Relaxed point defects in NiFeS4 (P21/c)

Each is one defect in a periodic cell, named by the atoms that it adds and removes. Nearby atoms may have rearranged, and its site needn't be the most stable one. Unless it was free, the lattice is the bulk crystal's, which may come from another functional.

One Ni vacancy (Fe16Ni15S64, net moment 0.5 μB), relaxed in r2SCAN:
95
Lattice="11.1115 0 0.0523 -5.5557 11.0747 -0.0262 -16.6863 22.1494 10.9859" pbc="T T T"
Ni 5.556 -0.001 0.026
Fe 2.772 2.777 0.023
Ni 5.563 5.532 0.035
Fe -2.771 8.306 -0.01
S 0.671 2.188 0.573
S 6.217 2.192 0.598
S 0.663 7.734 0.574
S 6.191 7.746 0.586
S -3.328 10.424 0.647
S 2.232 10.445 0.632
S 2.219 4.89 0.656
S 7.781 4.885 0.685
S -2.225 7.656 2.101
S 3.332 7.657 2.127
S -2.225 13.192 2.106
S 3.34 13.184 2.123
S -0.662 4.961 2.188
S 4.894 4.962 2.213
S -6.219 10.478 2.168
S -0.66 10.506 2.188
Ni -5.564 8.311 2.744
Ni -5.55 13.837 2.723
Fe -2.78 5.536 2.753
Fe 2.774 5.536 2.777
Ni -0.002 8.31 2.763
Fe -2.767 11.072 2.759
Fe 2.789 11.069 2.785
Ni 0.001 13.841 2.761
S -4.917 11.627 3.297
S 0.665 11.646 3.34
S -4.901 17.186 3.316
S 0.656 17.191 3.337
S -3.334 8.958 3.397
S 2.216 8.954 3.419
S -8.888 14.484 3.369
S -3.339 14.487 3.399
S -7.782 11.72 4.847
S -7.786 17.259 4.845
S -2.231 11.721 4.871
S -6.22 14.41 4.92
S -2.231 17.261 4.872
S -11.775 19.953 4.9
S -6.224 19.955 4.93
S -0.665 14.418 4.952
Ni -0.016 11.067 5.528
Fe -8.342 13.84 5.494
Fe -2.787 13.844 5.519
Ni -11.12 16.611 5.479
Ni -5.565 16.611 5.506
Fe -8.342 19.378 5.492
Fe -2.787 19.382 5.517
Ni -11.113 22.155 5.484
S -4.905 13.266 6.082
S 0.646 13.269 6.111
S -8.898 15.961 6.14
S -10.465 18.803 6.059
S -4.909 18.812 6.091
S -8.898 21.501 6.14
S -3.344 15.963 6.166
S -3.346 21.502 6.164
S -7.791 18.735 7.612
S -2.241 18.737 7.642
S -13.345 24.267 7.592
S -7.795 24.264 7.615
S -11.785 16.03 7.675
S -6.228 16.036 7.695
S -11.794 21.576 7.671
S -6.212 21.595 7.714
Ni -11.131 19.381 8.25
Fe -13.918 22.153 8.226
Ni -11.127 24.912 8.248
Fe -13.903 27.685 8.234
Fe -2.793 16.611 8.285
Ni -5.579 19.384 8.289
Fe -8.362 22.15 8.253
Ni -5.565 24.91 8.267
S -10.469 22.715 8.823
S -4.909 22.743 8.843
S -16.023 28.259 8.798
S -10.467 28.261 8.823
S -14.47 20.037 8.888
S -8.904 20.03 8.906
S -14.461 25.565 8.884
S -8.904 25.565 8.911
S -18.91 28.337 10.326
S -13.361 22.777 10.379
S -7.801 22.797 10.364
S -17.32 25.475 10.426
S -11.792 25.488 10.438
S -13.348 28.332 10.356
S -17.346 31.03 10.413
S -11.8 31.034 10.438
Fe -8.358 24.916 11.021
Ni -16.692 27.69 10.976
Fe -13.901 30.444 10.988
